Relaxed structures: amorphous SiO2/HfO2 with an oxide layer of 50% Ac and 50% Y

Each slab has the added oxide between SiO2 below and HfO2 above. Learned potentials melted, quenched and relaxed it. DFT then relaxed only its middle, for up to 12 steps.

A slab (Ac4Hf24O108Si24Y4), relaxed in r2SCAN:
164
Lattice="10.5 0 0 0 10.5 0 0 0 29" pbc="T T F"
O 7.074 5.351 5.082
O 8.519 3.264 5.153
O 4.987 6.878 5.242
O 9.658 9.838 5.273
O 0.181 1.954 5.421
O 0.359 4.674 5.433
O 10.15 7.222 5.444
O 5.812 2.971 5.52
O 2.232 6.563 5.511
O 7.643 7.976 5.522
O 3.707 4.437 5.556
Si 6.57 6.749 5.732
Si 9.993 3.36 5.844
Si 7.146 3.866 5.75
Si 3.713 6.039 5.904
Si 9.18 8.419 5.949
Si 0.732 6.16 6.013
Si 0.029 0.477 6.073
O 3.584 1.677 6.165
Si 4.358 3.107 6.253
O 1.559 10.446 6.281
Si 2.772 0.63 7.123
O 6.54 6.491 7.32
O 7.267 3.893 7.375
O 9.779 0.637 7.517
O 9.819 3.483 7.455
O 3.912 6.239 7.508
O 0.684 6.24 7.643
O 9.44 8.628 7.568
O 3.672 9.899 7.725
O 4.418 3.445 7.824
Si 8.556 4.02 8.33
Si 5.299 6.483 8.332
O 2.139 1.494 8.351
Si 9.726 9.904 8.593
O 8.817 5.601 8.653
O 5.25 7.992 8.918
Si 4.634 9.482 8.979
Si 10.369 6.128 9.05
O 5.895 0.014 9.217
O 0.674 9.972 9.32
Si 4.498 3.954 9.376
O 5.374 5.356 9.459
Si 1.192 0.998 9.591
O 8.485 9.911 9.617
O 8.312 3.298 9.738
O 2.994 4.162 9.899
O 10.191 7.427 9.937
O 10.289 1.711 10.015
O 0.541 4.95 9.995
O 3.663 9.489 10.258
Si 7.079 10.335 10.34
O 5.285 3.039 10.44
O 2.182 1.101 10.846
Si 8.944 2.236 10.754
Si 1.836 4.64 10.934
O 7.574 1.282 11.04
Si 3.22 0.024 11.404
Ac 8.316 7.362 11.406
O 6.667 9.232 11.403
O 2.329 5.793 11.927
O 4.604 0.666 11.997
O 1.51 3.379 11.977
Hf 5.653 2.336 12.223
O 9.45 2.733 12.204
O 8.02 5.435 12.428
O 2.595 9.673 12.59
Si 0.436 2.69 13.007
O 4.312 3.219 13.426
O 0.666 1.199 13.547
O 9.361 8.762 13.521
O 6.991 2.678 13.62
Ac 4.837 9.156 13.731
Y 2.822 5.056 13.872
Y 0.908 9.57 13.943
Y 8.484 4.245 14.023
O 7.133 10.262 14.014
O 0.195 3.806 14.164
O 7.02 7.71 14.215
Si 8.034 8.988 14.441
O 4.712 5.928 14.577
O 2.757 8.14 14.602
O 4.556 0.959 14.834
Si 4.068 2.496 14.918
O 2.597 3.02 15.242
O 1.649 5.938 15.546
Ac 7.02 1.422 15.73
Hf 6.102 6.573 15.666
O 7.701 5.393 15.775
Si 2.028 7.47 15.875
O 0.75 8.531 15.977
O 5.024 3.139 16.119
O 8.25 9.234 16.051
O 8.738 3.093 16.202
O 5.255 8.354 16.268
Ac 0.821 3.751 16.73
O 2.763 7.606 17.362
Hf 8.08 4.345 17.605
O 6.029 5.547 17.671
O 9.782 5.464 17.68
O 6.19 0.127 17.79
O 9.746 0.257 17.815
O 2.947 4.805 17.847
O 2.958 10.263 17.897
Hf 4.71 3.929 17.985
Hf 4.608 9.029 18.015
Hf 8.119 9.467 18.041
Y 0.921 9.144 18.073
O 6.622 2.949 18.335
O 1.313 2.17 18.681
O 9.375 8.142 18.692
O 6.623 8.227 18.66
O 9.21 3.087 18.847
O 4.302 2.352 19.16
Hf 2.73 6.26 19.271
Hf 2.766 1.048 19.415
Hf 6.148 1.29 19.428
Hf 9.986 1.448 19.396
Hf 9.989 6.352 19.429
O 4.327 7.59 19.406
Hf 6.142 6.517 19.497
O 1.192 7.525 19.451
O 8.004 0.271 19.801
O 7.982 5.53 19.752
O 1.078 5.096 19.938
O 4.62 5.092 19.88
O 4.635 10.401 19.907
O 1.055 10.457 19.962
O 6.308 6.389 21.548
O 9.809 6.39 21.548
O 2.803 1.142 21.551
O 6.308 1.139 21.551
O 9.806 1.141 21.554
O 2.803 6.393 21.553
O 2.807 3.863 21.747
O 6.307 3.861 21.741
O 9.807 3.862 21.75
O 2.806 9.114 21.75
O 6.307 9.111 21.744
O 9.806 9.113 21.745
Hf 1.057 4.978 22.036
Hf 4.557 4.977 22.032
Hf 8.057 4.976 22.031
Hf 1.055 10.228 22.037
Hf 4.557 10.226 22.033
Hf 8.057 10.228 22.035
Hf 2.807 2.39 23.137
Hf 6.306 2.391 23.134
Hf 9.806 2.39 23.14
Hf 2.805 7.641 23.138
Hf 6.307 7.639 23.134
Hf 9.806 7.64 23.134
O 1.056 1.096 23.511
O 4.556 1.094 23.505
O 8.057 1.096 23.51
O 1.054 6.345 23.511
O 4.558 6.343 23.506
O 8.058 6.345 23.504
O 1.057 3.538 23.564
O 4.557 3.536 23.559
O 8.053 3.538 23.561
O 1.054 8.788 23.562
O 4.557 8.785 23.56
O 8.055 8.787 23.561

A slab (Ac4Hf24O108Si24Y4), relaxed in r2SCAN:
164
Lattice="10.5 0 0 0 10.5 0 0 0 29" pbc="T T F"
O 1.726 0.815 5.071
O 8.563 4.352 5.125
O 8.873 7.211 5.204
O 9.904 9.843 5.192
O 4.494 1.259 5.27
O 7.326 1.817 5.395
O 9.898 2.016 5.429
O 2.766 3.223 5.452
Si 0.227 0.651 5.733
O 5.592 3.574 5.676
O 6.58 5.995 5.733
Si 2.967 1.622 5.763
Si 8.563 2.838 5.81
Si 8.208 5.837 5.781
Si 5.797 2.002 5.938
O 1.761 5.754 5.957
Si 9.53 8.482 6.02
Si 2.728 4.519 6.406
Si 5.654 4.928 6.542
O 0.451 7.987 6.574
O 4.114 5.325 6.667
Si 1.43 6.865 7.108
O 8.553 8.902 7.233
O 0.432 0.506 7.349
O 2.876 1.287 7.357
O 8.455 3.114 7.424
O 8.64 5.703 7.351
O 5.712 1.647 7.509
O 2.737 7.598 7.738
O 2.188 3.916 7.821
O 6.353 4.644 7.988
Si 7.969 4.474 8.198
Si 1.719 0.686 8.332
O 0.811 6.047 8.36
Si 8.082 9.222 8.731
O 6.681 10.021 8.651
Si 6.221 1.043 8.896
O 1.936 9.723 8.942
Si 1.575 4.799 9.086
Si 2.772 8.375 9.16
O 4.291 8.817 9.497
O 7.968 7.865 9.56
O 9.067 10.217 9.583
O 1.644 1.597 9.67
O 7.455 1.782 9.675
O 8.329 4.463 9.735
O 4.975 0.899 9.934
O 2.915 5.009 9.94
O 0.406 4.297 10.131
Si 8.631 0.987 10.502
O 2.124 7.618 10.453
Si 4.723 9.919 10.589
Si 9.49 4.759 10.835
O 9.941 1.806 10.915
O 9.49 6.385 11.089
Si 8.163 7.302 11.061
Si 1.028 1.544 11.183
O 6.83 6.438 11.345
O 6.035 9.374 11.338
Y 3.357 4.125 11.717
O 3.61 10.16 11.698
O 4.236 7.044 11.808
O 7.974 0.561 11.932
Si 2.613 7.128 11.931
O 1.137 0.129 12.022
O 1.774 2.661 12.08
O 9.108 4.089 12.243
O 8.294 8.492 12.189
Si 5.602 6.396 12.401
Si 7.189 9.698 12.396
O 5.29 4.795 12.599
O 2.131 5.725 12.589
Si 2.431 9.949 12.768
O 2.176 8.328 12.987
O 6.07 7.116 13.735
Y 6.983 3.811 13.851
O 6.793 9.948 13.908
Ac 0.309 3.858 14.038
O 2.903 0.114 14.147
O 5.503 2.545 14.655
O 0.206 1.422 14.871
O 8.704 3.802 15.022
Ac 9.056 9.977 15.071
O 0.192 5.922 15.24
O 6.24 5.211 15.61
Y 1.856 7.297 15.614
O 0.83 9.229 15.565
Ac 5.253 0.35 15.723
Hf 1.66 0.566 15.735
O 4.134 8.243 15.664
Hf 5.764 7.211 15.751
O 2.983 2.09 16.215
Y 4.58 3.8 16.224
O 7.541 8.2 16.209
O 7.899 1.036 16.333
O 3.059 5.472 16.342
Ac 8.706 5.456 16.686
O 6.076 2.958 17.712
O 3.934 0.326 17.824
O 1.167 0.509 17.759
O 1.003 6.838 17.767
O 5.909 7.146 17.858
O 1.106 3.43 18.014
Hf 7.679 1.79 18.146
O 6.564 10.353 18.141
Hf 2.188 5.184 18.158
O 8.766 3.626 18.321
O 3.69 3.679 18.314
Hf 7.533 8.484 18.32
Hf 2.688 1.848 18.378
O 9.411 9.227 18.548
O 8.665 6.802 18.828
O 9.266 1.433 19.425
Hf 10.306 3.272 19.536
O 3.372 5.931 19.488
Hf 10.491 7.167 19.48
Hf 5.012 10.42 19.541
Hf 0.174 10.477 19.452
Hf 5.279 3.393 19.607
Hf 4.949 7.045 19.66
O 3.989 8.771 19.679
O 3.981 1.719 19.934
O 0.697 5.233 19.889
O 1.258 1.763 20.034
O 6.557 1.81 20.013
O 6.119 5.186 20.049
O 6.553 8.642 20.079
O 1.065 8.76 20.086
O 5.226 3.483 21.705
O 10.476 3.483 21.699
O 5.224 6.985 21.705
O 10.474 6.984 21.7
O 5.223 10.484 21.706
O 10.474 10.482 21.7
O 2.505 3.484 21.898
O 7.753 3.484 21.902
O 2.503 6.983 21.899
O 7.751 6.987 21.903
O 2.502 10.484 21.899
O 7.751 10.485 21.903
Hf 1.391 1.734 22.183
Hf 6.64 1.735 22.191
Hf 1.392 5.232 22.184
Hf 6.641 5.235 22.189
Hf 1.39 8.733 22.184
Hf 6.638 8.735 22.192
Hf 3.977 3.482 23.289
Hf 9.229 3.484 23.287
Hf 3.974 6.982 23.289
Hf 9.227 6.984 23.287
Hf 3.974 10.483 23.29
Hf 9.227 10.483 23.287
O 0.022 1.735 23.654
O 2.829 1.734 23.712
O 5.271 1.733 23.662
O 8.082 1.735 23.715
O 0.023 5.232 23.654
O 2.83 5.234 23.713
O 5.271 5.233 23.659
O 8.083 5.236 23.714
O 0.022 8.734 23.657
O 2.829 8.734 23.711
O 5.27 8.734 23.664
O 8.082 8.736 23.716

A slab (Ac4Hf24O108Si24Y4), relaxed in r2SCAN:
164
Lattice="10.5 0 0 0 10.5 0 0 0 29" pbc="T T F"
O 9.453 1.031 5.172
O 2.692 1.472 5.185
O 0.976 9.902 5.164
O 3.265 4.152 5.407
O 4.354 6.725 5.43
O 9.105 8.671 5.371
O 3.424 9.337 5.357
O 8.498 3.562 5.554
Si 9.963 10.041 5.684
O 0.69 3.065 5.803
O 5.934 4.643 5.842
Si 2.359 10.477 5.779
Si 2.338 2.895 5.935
O 8.193 6.123 5.898
Si 9.647 2.476 5.967
Si 4.397 5.188 6.045
Si 4.208 8.184 6.177
Si 7.524 4.675 6.282
Si 8.807 7.499 6.504
O 5.645 8.907 6.456
O 9.979 10.101 7.306
O 2.252 0.192 7.412
O 10.143 7.243 7.367
O 9.347 2.107 7.53
O 2.799 2.696 7.491
O 3.351 7.867 7.53
O 3.961 5.355 7.614
O 7.769 8.031 7.611
Si 6.704 9.219 7.641
O 7.481 0.161 7.658
O 7.533 4.379 7.869
Si 9.003 0.622 8.087
Si 2.952 1.328 8.356
Si 3.072 6.487 8.366
O 1.5 6.109 8.499
O 4.458 0.77 8.62
Si 0.381 7.224 8.854
O 6.113 9.575 9.192
O 6.611 2.034 9.347
Si 7.015 3.657 9.324
O 1.137 8.635 9.335
O 9.171 0.39 9.617
Si 5.704 0.652 9.601
O 2.049 1.512 9.646
O 3.807 6.444 9.827
O 5.755 4.488 9.978
O 3.131 3.933 10.176
O 8.369 3.688 10.262
O 10.188 6.704 10.256
Si 2.069 2.81 10.618
Si 4.289 5.058 10.61
O 0.499 3.167 10.722
Si 1.472 9.126 10.873
O 5.077 0.773 11.115
Si 9.254 0.072 11.163
Si 9.484 3.163 11.315
O 2.844 9.92 11.292
O 0.21 9.948 11.441
O 1.618 7.747 11.715
O 7.984 9.705 11.66
O 9.239 1.58 11.786
Si 0.439 6.56 11.764
O 2.789 2.101 11.933
Si 3.677 0.688 11.977
O 1.239 5.249 12.111
O 4.275 5.363 12.177
O 9.353 3.838 12.762
O 9.917 6.963 12.975
Si 7.67 9.739 13.304
O 4.048 0.491 13.524
Ac 3.766 7.734 13.485
O 7.247 0.74 13.672
O 9.251 9.826 13.814
Ac 2.313 4.071 13.882
O 6.734 8.604 13.935
Y 9.433 1.812 14.127
Y 8.517 5.407 14.109
O 1.785 8.962 14.265
O 1.179 2.005 14.406
Hf 10.416 8.449 14.627
Y 5.681 1.757 14.701
O 4.668 3.764 14.899
O 6.488 5.791 14.931
O 2.408 6.256 14.945
O 7.68 3.045 14.966
O 9.051 7.179 15.501
Ac 2.312 0.341 15.775
O 9.635 4.644 15.788
Si 5.597 4.734 15.792
O 4.223 8.119 15.811
O 9.646 1.698 16.233
Y 6.462 7.9 16.167
O 0.002 9.668 16.17
O 4.87 0.964 16.439
O 4.79 5.747 16.82
Hf 2.887 6.75 16.829
Hf 8.468 3.141 16.884
O 6.389 3.926 17.013
Hf 9.651 6.149 17.162
O 0.812 7.291 17.314
O 7.75 9.319 17.434
O 7.638 6.451 17.642
Hf 9.563 0.149 17.653
O 2.338 5.009 17.695
O 1.095 0.779 18.056
O 8.151 1.59 18.178
O 9.492 4.318 18.268
O 5.664 7.755 18.488
Hf 5.93 5.496 18.617
O 2.866 7.983 18.594
Ac 5.778 1.323 18.664
O 3.678 2.638 19.116
Hf 7.8 8.282 19.226
O 9.65 9.266 19.178
O 9.52 6.775 19.298
Hf 0.876 7.982 19.358
O 3.971 10.338 19.383
O 7.005 3.931 19.494
Hf 2.675 4.464 19.545
Hf 2.285 1.122 19.618
O 4.313 5.666 19.68
Hf 4.378 8.478 19.821
Hf 8.649 5.005 19.926
O 6.505 9.586 20.146
O 1.4 2.895 20.213
O 1.461 6.224 20.199
O 7.09 6.393 20.18
O 1.527 9.741 20.24
O 2.835 1.091 21.811
O 8.086 1.091 21.812
O 2.835 4.585 21.809
O 8.084 4.587 21.814
O 2.833 8.09 21.806
O 8.082 8.089 21.811
O 0.307 1.094 22.007
O 5.557 1.086 22
O 0.305 4.589 22.005
O 5.556 4.583 22.005
O 0.305 8.09 22.007
O 5.555 8.085 22.003
Hf 1.424 2.842 22.295
Hf 6.674 2.835 22.293
Hf 1.419 6.339 22.29
Hf 6.67 6.335 22.294
Hf 1.421 9.841 22.293
Hf 6.672 9.837 22.293
Hf 4.089 1.085 23.394
Hf 9.337 1.091 23.398
Hf 4.086 4.583 23.394
Hf 9.337 4.588 23.398
Hf 4.083 8.084 23.392
Hf 9.334 8.088 23.397
O 2.794 2.839 23.77
O 5.236 2.832 23.819
O 8.043 2.839 23.77
O 10.486 2.842 23.823
O 2.789 6.34 23.762
O 5.23 6.333 23.818
O 8.039 6.342 23.769
O 10.482 6.338 23.819
O 2.791 9.836 23.766
O 5.233 9.835 23.816
O 8.04 9.839 23.769
O 10.482 9.841 23.818

A slab (Ac4Hf24O108Si24Y4), relaxed in r2SCAN:
164
Lattice="10.5 0 0 0 10.5 0 0 0 30" pbc="T T F"
O 9.097 1.572 5.381
O 8.231 4.339 5.47
O 7.171 6.848 5.471
O 8.261 9.441 5.527
O 0.413 10.182 5.77
Si 9.341 0.075 6.032
O 5.529 4.785 6.142
O 3.192 10.084 6.122
Si 8.939 3.014 6.173
Si 7.1 5.345 6.152
Si 7.196 8.347 6.159
O 5.653 8.899 6.177
O 5.599 0.946 6.356
O 2.897 3.779 6.594
O 10.487 3.394 6.684
Si 4.717 10.113 6.742
Si 1.708 10.411 6.754
O 1.726 1.472 7.193
O 7.702 2.66 7.197
Si 4.393 4.19 7.2
Si 1.526 3.075 7.258
Si 6.295 1.896 7.494
O 9.164 0.213 7.65
O 7.541 5.536 7.711
O 7.702 8.119 7.689
O 5.116 2.912 7.896
O 1.435 9.415 8.01
O 4.138 5.215 8.433
O 4.487 10.1 8.351
O 6.744 0.899 8.685
Si 7.386 6.855 8.655
O 1.603 3.578 8.791
Si 8.28 0.438 8.97
O 5.848 6.997 9.154
Si 1.636 9.232 9.603
Si 5.046 5.68 9.679
O 9.12 1.561 9.755
O 8.483 6.711 9.793
Si 4.341 9.95 9.938
O 6.142 4.521 10.031
O 0.777 7.95 10.041
O 3.149 8.861 10.069
O 8.109 9.773 10.118
O 1.296 0.155 10.34
Si 1.119 3.865 10.304
O 3.807 0.86 10.574
O 10.047 3.707 10.646
O 1.449 5.402 10.713
O 5.606 9.407 10.736
Si 9.166 2.394 11.137
O 4.291 5.963 11.078
Si 2.324 1.076 11.229
O 1.923 2.7 11.187
Si 0.955 6.878 11.243
Si 7.1 9.391 11.334
O 7.593 2.795 11.448
Si 8.465 6.702 11.408
Si 6.801 4.171 11.465
O 7.802 5.335 11.927
O 9.973 6.789 11.906
O 7.537 7.932 11.873
O 9.8 1.791 12.449
O 1.908 7.397 12.439
O 5.564 4.161 12.567
Si 4.555 5.504 12.621
O 7.056 10.283 12.693
O 2.299 0.678 12.786
O 3.229 5.062 13.391
O 5.348 6.668 13.413
Ac 1.032 2.582 13.883
O 0.214 5.159 13.992
Hf 1.781 6.312 14.149
Si 6.43 10.121 14.189
O 4.871 0.097 14.321
O 7.833 6.319 14.503
Y 2.582 9.829 14.619
Si 6.368 6.94 14.686
O 6.472 8.59 14.799
Ac 5.456 2.633 14.972
O 7.198 0.573 15.26
Hf 9.166 5.059 15.335
O 1.499 7.957 15.303
O 3.067 2.822 15.436
O 1.1 0.652 15.494
O 7.809 3.634 15.612
O 2.393 5.734 16.014
O 5.645 6.375 16.009
O 0.176 3.539 16.106
O 9.706 6.313 16.739
O 3.234 9.961 16.731
Hf 2.18 3.893 16.887
Ac 8.729 1.825 17.032
O 5.514 1.877 17.181
Hf 1.01 6.814 17.202
Ac 5.643 9.813 17.263
Hf 1.768 0.652 17.427
Y 5.445 5.758 18.032
O 4.005 4.079 18.116
O 10.434 0.401 18.166
O 1.857 2.455 18.224
O 1.391 5.191 18.316
O 7.531 0.272 18.367
O 6.11 7.766 18.661
O 6.74 4.031 18.791
O 0.931 7.886 18.857
Hf 5.215 2.638 19.005
O 2.176 0.159 19.429
O 5.189 0.561 19.507
O 3.829 6.611 19.61
O 8.909 2.141 19.954
Y 2.061 3.979 20.141
Hf 0.144 0.55 20.162
O 8.995 5.574 20.203
Hf 7.388 0.497 20.311
O 3.726 2.516 20.402
Hf 2.281 7.663 20.384
Hf 7.927 3.998 20.457
Hf 5.45 7.624 20.499
O 9.062 9.82 20.46
Y 9.602 7.595 20.613
Hf 3.575 0.51 20.727
O 3.845 8.959 20.804
O 6.471 2.366 20.897
O 1.007 2.216 20.994
O 6.286 5.837 20.968
O 1.206 6.054 21.001
O 6.485 9.29 21.038
O 0.949 9.194 21.06
O 2.487 0.567 22.604
O 7.739 0.574 22.611
O 2.49 4.07 22.605
O 7.74 4.064 22.61
O 2.489 7.568 22.609
O 7.739 7.569 22.61
O 5.211 0.57 22.8
O 10.46 0.568 22.799
O 5.212 4.068 22.803
O 10.462 4.07 22.802
O 5.213 7.568 22.804
O 10.46 7.569 22.803
Hf 1.076 2.319 23.086
Hf 6.329 2.319 23.096
Hf 1.077 5.82 23.091
Hf 6.326 5.818 23.093
Hf 1.077 9.319 23.09
Hf 6.326 9.32 23.091
Hf 3.74 0.567 24.189
Hf 8.992 0.568 24.194
Hf 3.74 4.066 24.192
Hf 8.992 4.067 24.195
Hf 3.741 7.567 24.193
Hf 8.991 7.568 24.194
O 2.446 2.319 24.559
O 4.887 2.316 24.618
O 7.697 2.322 24.573
O 10.14 2.317 24.615
O 2.446 5.819 24.566
O 4.888 5.817 24.618
O 7.697 5.82 24.566
O 10.138 5.818 24.617
O 2.446 9.323 24.564
O 4.887 9.318 24.615
O 7.696 9.322 24.564
O 10.138 9.319 24.617

A slab (Ac4Hf24O108Si24Y4), relaxed in r2SCAN:
164
Lattice="10.5 0 0 0 10.5 0 0 0 30" pbc="T T F"
O 8.393 4.509 5.428
O 8.244 7.063 5.418
O 7.973 9.884 5.503
O 0.347 5.81 5.639
O 7.394 2.097 5.77
O 5.726 4.216 5.903
O 3.001 4.612 5.932
Si 9.213 5.822 5.954
O 9.852 1.128 6.106
Si 7.237 3.66 6.207
Si 8.248 0.815 6.279
O 0.649 3.451 6.35
Si 8.273 8.459 6.259
Si 1.443 4.853 6.442
O 4.195 2.248 6.539
Si 4.308 3.884 6.626
O 9.821 8.393 6.696
Si 0.405 1.994 6.986
O 1.873 1.411 7.237
O 1.326 9.439 7.506
Si 3.43 1.327 7.627
O 9.158 5.789 7.581
O 7.431 8.527 7.675
O 3.8 10.243 7.731
O 7.784 0.582 7.832
O 7.485 3.846 7.819
O 1.698 5.361 7.973
Si 0.031 8.687 8.099
O 4.382 4.26 8.23
O 3.086 7.684 8.293
O 10.147 2.132 8.382
Si 2.68 9.255 8.354
Si 8.338 4.94 8.677
Si 7.905 9.722 8.713
Si 1.965 6.646 8.912
O 0.535 7.417 8.969
O 9.495 9.501 9.043
O 3.798 1.893 9.099
Si 4.902 3.092 9.33
O 7.121 5.717 9.424
O 6.183 2.07 9.657
O 9.38 4.267 9.695
Si 10.168 2.829 9.881
O 2.115 9.575 9.854
O 7.064 9.932 10.058
O 2.439 6.281 10.401
Si 6.31 0.786 10.644
O 5.077 4.106 10.607
O 9.146 1.862 10.698
O 1.034 2.973 10.707
Si 6.103 5.461 10.667
O 5.086 6.734 10.7
O 4.872 0.203 11.03
Si 3.613 6.848 11.371
O 3.436 8.409 11.738
Y 0.974 9.312 11.821
O 7.122 1.085 12.032
O 6.977 5.402 11.969
Si 8.802 1.27 12.156
Si 3.983 9.928 12.155
O 2.668 0.317 12.33
O 9.439 10.3 12.322
Ac 2.648 2.886 12.482
O 9.892 7.517 12.474
O 3.397 5.874 12.639
Ac 7.294 8.542 12.897
O 8.984 2.347 13.346
O 4.955 9.673 13.416
O 9.831 4.871 13.573
Si 9.671 6.475 13.673
O 1.011 1.478 13.947
Ac 7.184 4.19 13.915
O 5.432 7 13.925
O 1.764 8.56 13.872
O 4.784 4.287 14.048
Si 4.303 5.833 14.037
O 8.098 6.597 14.175
O 1.743 3.955 14.445
Hf 10.498 3.181 14.647
O 10.386 7.103 15.048
Si 0.842 8.429 15.169
Y 3.933 8.643 15.164
O 7.935 9.253 15.195
Si 1.352 0.661 15.321
O 3.419 6.352 15.294
O 0.126 9.935 15.428
O 2.799 0.064 15.514
O 8.333 2.034 16.085
O 10.105 4.273 16.316
Y 7.722 7.278 16.273
O 0.781 1.776 16.406
O 7.135 5 16.407
Hf 8.528 0.089 16.521
O 1.613 8.15 16.569
O 5.559 8.285 16.604
Ac 1.863 5.3 16.82
Hf 8.479 3.68 17.307
O 9.4 7.598 17.829
O 7.183 9.997 17.929
O 3.925 4.259 17.97
O 9.826 10.406 18.064
Hf 5.702 5.079 18.197
O 6.768 3.367 18.378
O 6.941 6.786 18.354
Hf 0.637 8.658 18.427
O 1.871 10.416 18.404
Hf 0.635 1.674 18.525
Hf 5.748 8.474 18.567
O 4.438 6.772 18.706
O 1.639 3.353 18.819
O 1.583 6.854 18.782
O 9.205 2.341 18.87
O 8.795 4.953 19.043
Hf 8.556 6.929 19.663
O 4.188 9.057 19.714
O 3.797 1.685 19.79
Hf 3.421 3.613 19.837
Y 8.184 10.434 19.882
Hf 3.069 7.137 20.072
O 9.747 8.704 20.097
Hf 2.847 0.038 20.151
Hf 7.797 3.375 20.164
O 5.495 4.702 20.175
O 7.069 8.408 20.261
O 6.877 1.61 20.351
O 1.726 8.715 20.429
O 1.036 1.152 20.494
O 2.448 5.308 20.793
O 7.673 5.755 21.334
O 9.961 6.739 21.506
O 9.341 2.863 21.666
O 4.285 3.256 21.86
Hf 0.21 8.786 21.934
O 6.813 3.321 21.979
O 4.353 6.726 21.984
O 4.303 10.377 22.02
O 6.916 10.375 21.969
O 9.623 10.479 21.997
O 1.531 3.349 22.203
Hf 0.862 5.345 22.185
Hf 5.793 1.603 22.355
Hf 5.899 5.136 22.386
Hf 0.461 1.547 22.462
O 1.603 10.19 22.527
O 1.625 7.294 22.733
Hf 5.7 8.816 22.698
Hf 8.474 6.558 23.057
O 6.498 7.084 23.187
Hf 8.385 3.249 23.381
O 9.778 4.982 23.393
Hf 3.079 3.352 23.505
O 9.213 8.457 23.496
Hf 8.253 10.436 23.534
Hf 3.319 6.699 23.642
Hf 3.178 0.072 23.666
O 4.426 1.673 23.896
O 7.147 1.688 23.864
O 7.348 4.923 23.883
O 4.504 4.964 23.904
O 2.049 5.107 23.947
O 9.622 1.606 24.015
O 1.948 1.682 24.068
O 3.88 8.653 24.091
O 6.637 9.493 24.273

A slab (Ac4Hf24O108Si24Y4), relaxed in r2SCAN:
164
Lattice="10.5 0 0 0 10.5 0 0 0 30" pbc="T T F"
O 4.413 2.258 5.428
O 3.94 5.146 5.478
O 2.058 3.404 5.617
O 4.41 7.723 5.732
O 5.436 10.142 5.819
O 2.868 0.084 5.888
O 1.858 6.798 5.887
O 9.622 7.086 5.936
Si 3.628 3.621 5.961
O 0.536 1.276 6.125
O 7.02 7.79 6.093
Si 4.308 0.776 6.176
Si 3.434 6.524 6.214
O 0.703 9.109 6.306
Si 5.616 8.594 6.383
Si 0.883 2.815 6.546
O 10.113 3.799 6.457
O 7.891 5.193 6.566
Si 0.564 7.515 6.564
Si 1.424 10.497 6.625
Si 8.194 6.815 6.687
Si 8.693 3.921 7.23
O 8.135 2.381 7.278
O 3.928 3.719 7.55
O 4.317 1.161 7.768
O 3.536 6.479 7.823
O 5.439 8.671 8
O 1.507 2.741 8.062
O 1.609 0.13 8.247
O 0.491 7.145 8.16
O 6.822 0.281 8.296
O 8.406 7.182 8.268
Si 4.563 2.6 8.505
Si 7.302 1.797 8.562
O 6.127 2.892 8.603
O 8.848 4.271 8.791
Si 1.221 1.483 9.049
Si 6.03 9.64 9.15
Si 9.74 7.282 9.206
O 10.181 1.468 9.32
Si 3.171 6.949 9.356
O 2.319 8.187 9.808
O 4.734 10.282 9.9
O 4.058 2.456 10.016
O 6.873 8.6 10.004
O 7.888 1.831 10.092
O 9.996 6.042 10.223
Si 9.089 4.69 10.331
O 9.426 8.559 10.315
O 3.798 6.01 10.425
O 2.182 0.967 10.455
Si 3.89 0.962 10.649
Si 9.405 1.865 10.712
O 9.81 3.419 11.045
O 7.739 5.032 11.113
Si 7.892 8.675 11.246
Y 0.766 9.571 11.462
O 9.907 0.819 11.756
O 7.35 10.023 11.993
O 4.701 0.932 12.06
O 7.879 7.409 12.197
Si 7.618 5.819 12.587
O 5.083 8.862 12.652
Si 5.8 10.252 12.725
Ac 3.97 6.863 12.82
O 1.84 8.247 12.867
O 6.1 5.525 13.031
O 10.176 9.366 13.412
O 8.733 5.265 13.577
Ac 5.989 2.987 13.674
O 6.213 0.522 14.046
Si 1.091 9.002 14.135
O 1.974 10.439 14.104
O 3.019 2.475 14.269
Si 1.923 1.402 14.787
O 7.984 2.629 14.834
O 0.334 1.84 14.985
Ac 8.48 0.181 15.141
O 3.379 6.754 15.122
Y 9.645 4.038 15.161
O 5.132 3.707 15.649
O 0.916 8.348 15.553
O 1.368 4.004 16
Hf 3.308 3.359 16.269
O 2.394 1.383 16.412
Y 1.383 6.502 16.527
O 5.699 6.554 16.64
Si 4.144 6.774 16.58
O 9.909 5.677 16.754
O 7.084 9.866 16.945
O 9.969 0.327 17.116
O 3.331 5.322 17.107
Hf 0.526 2.045 17.185
O 9.39 3.239 17.354
O 3.373 7.912 17.469
Ac 6.337 4.506 17.712
O 4.041 3.058 18.218
Hf 9.975 4.79 18.608
O 1.252 3.409 18.682
Y 2.868 9.77 18.733
O 4.808 0.374 18.843
O 1.179 0.903 18.829
O 1.266 5.972 18.803
Hf 6.682 9.983 18.782
O 8.154 0.941 18.949
O 8.188 5.669 18.927
Hf 9.89 10.21 19.052
Hf 2.962 4.641 19.182
O 4.714 5.595 19.174
O 0.786 8.745 19.172
O 8.502 8.851 19.511
O 6.119 8.207 19.644
O 6.369 3.096 19.896
Hf 4.676 1.872 20.239
O 9.719 3.307 20.204
Hf 8.021 7.067 20.331
O 3.104 8.352 20.331
Hf 1.246 2.136 20.441
Hf 4.715 7.089 20.439
Hf 1.311 7.272 20.413
Hf 8.041 2.177 20.469
O 3.016 3.219 20.617
O 2.873 0.73 20.804
O 9.948 6.34 20.793
O 6.399 0.727 20.911
O 10.014 0.724 20.863
O 2.825 5.896 20.896
O 6.442 6.051 21.02
O 1.168 1.926 22.528
O 4.669 1.924 22.526
O 8.17 1.924 22.526
O 1.168 7.177 22.536
O 4.668 7.175 22.531
O 8.173 7.174 22.534
O 8.172 4.649 22.726
O 1.171 4.651 22.728
O 4.669 4.65 22.727
O 1.171 9.899 22.725
O 4.671 9.898 22.723
O 8.174 9.897 22.726
Hf 2.921 0.514 23.011
Hf 6.423 0.512 23.01
Hf 9.922 0.514 23.013
Hf 2.92 5.765 23.019
Hf 6.421 5.763 23.017
Hf 9.921 5.765 23.02
Hf 1.17 3.177 24.114
Hf 4.67 3.175 24.112
Hf 8.171 3.175 24.112
Hf 1.171 8.43 24.118
Hf 4.671 8.428 24.115
Hf 8.173 8.427 24.117
O 2.923 1.883 24.482
O 6.42 1.883 24.48
O 9.918 1.881 24.485
O 2.919 4.323 24.542
O 6.42 4.323 24.54
O 9.921 4.322 24.542
O 2.926 7.134 24.491
O 6.418 7.135 24.485
O 9.919 7.132 24.494
O 2.92 9.576 24.538
O 6.422 9.575 24.537
O 9.923 9.574 24.541
